Relaxed structures from a DFT study of the reaction HCl* + O* → OH* + Cl* on Al-terminated θ-CuAl2(001) precovered with 13.7 O per nm²

They can include metastable forms and reference structures, such as a clean host or a free molecule. Learned potentials proposed many of the starting structures, and made any amorphous part.

A slab (Al64Cu24O20), relaxed in rev-vdW-DF2 with the first 48 atoms held:
108
Lattice="12.0884 0 0 0 12.0884 0 0 0 25" pbc="T T F"
Al 3.979 0.957 6
Al 10.023 0.957 6
Al 0.957 2.065 6
Al 7.001 2.065 6
Al 5.088 3.979 6
Al 11.132 3.979 6
Al 2.065 5.088 6
Al 8.11 5.088 6
Al 3.979 7.001 6
Al 10.023 7.001 6
Al 0.957 8.11 6
Al 7.001 8.11 6
Al 5.088 10.023 6
Al 11.132 10.023 6
Al 2.065 11.132 6
Al 8.11 11.132 6
Cu 0 0 7.218
Cu 6.044 0 7.218
Cu 3.022 3.022 7.218
Cu 9.066 3.022 7.218
Cu 0 6.044 7.218
Cu 6.044 6.044 7.218
Cu 3.022 9.066 7.218
Cu 9.066 9.066 7.218
Al 2.065 0.957 8.435
Al 8.11 0.957 8.435
Al 5.088 2.065 8.435
Al 11.132 2.065 8.435
Al 0.957 3.979 8.435
Al 7.001 3.979 8.435
Al 3.979 5.088 8.435
Al 10.023 5.088 8.435
Al 2.065 7.001 8.435
Al 8.11 7.001 8.435
Al 5.088 8.11 8.435
Al 11.132 8.11 8.435
Al 0.957 10.023 8.435
Al 7.001 10.023 8.435
Al 3.979 11.132 8.435
Al 10.023 11.132 8.435
Cu 0 0 9.653
Cu 6.044 0 9.653
Cu 3.022 3.022 9.653
Cu 9.066 3.022 9.653
Cu 0 6.044 9.653
Cu 6.044 6.044 9.653
Cu 3.022 9.066 9.653
Cu 9.066 9.066 9.653
Al 6.859 8.236 10.644
Al 6.857 2.178 10.694
Al 9.946 6.908 10.781
Al 0.981 8.157 10.841
Al 2.02 11.073 10.824
Al 8.064 11.066 10.826
Al 10.038 0.905 10.851
Al 3.911 1.009 10.874
Al 0.925 2.201 10.888
Al 2.098 5.039 10.863
Al 3.968 7.118 10.899
Al 4.992 10.165 10.858
Al 4.956 4.147 10.95
Al 10.919 4.054 11.014
Al 7.995 4.883 10.977
Al 11.022 9.999 11.128
Cu 6.128 0.13 11.975
Cu 0.056 6.001 12.009
Cu 6.19 6.266 12.005
Cu 0.103 0.232 12.081
Cu 8.865 2.706 12.051
Cu 3.042 3.019 12.113
Cu 8.689 8.85 12.111
Cu 3.107 9.202 12.106
O 10.52 9.695 12.867
Al 8.616 6.86 13.463
Al 7.298 10.273 13.505
Al 4.45 11.05 13.622
Al 4.584 5.004 13.716
Al 1.647 4.176 13.821
O 5.455 6.591 13.82
Al 1.593 10.281 13.773
O 0.187 11.386 13.82
O 5.617 0.341 13.852
Al 7.683 3.753 13.907
Al 4.64 8.181 13.947
Al 8.684 1.139 14.019
Al 11.611 2.072 14.088
O 5.865 3.811 14.146
Al 10.703 5.298 14.127
O 0.535 5.709 14.092
O 8.523 11.43 14.131
O 8.704 5.211 14.224
O 0.828 8.553 14.238
O 5.657 9.717 14.18
Al 2.772 1.442 14.272
O 10.294 7.069 14.275
Al 11.114 8.654 14.318
Al 10.475 11.144 14.346
O 2.856 11.658 14.264
O 10.971 3.635 14.414
O 2.938 5.34 14.368
Al 1.931 7.038 14.38
O 1.248 2.433 14.545
O 10.386 0.899 14.626
Al 5.655 2.005 14.624
O 7.479 2.136 14.9
O 3.277 7.969 14.988
O 4.057 2.026 15.27
O 10.591 9.826 15.463
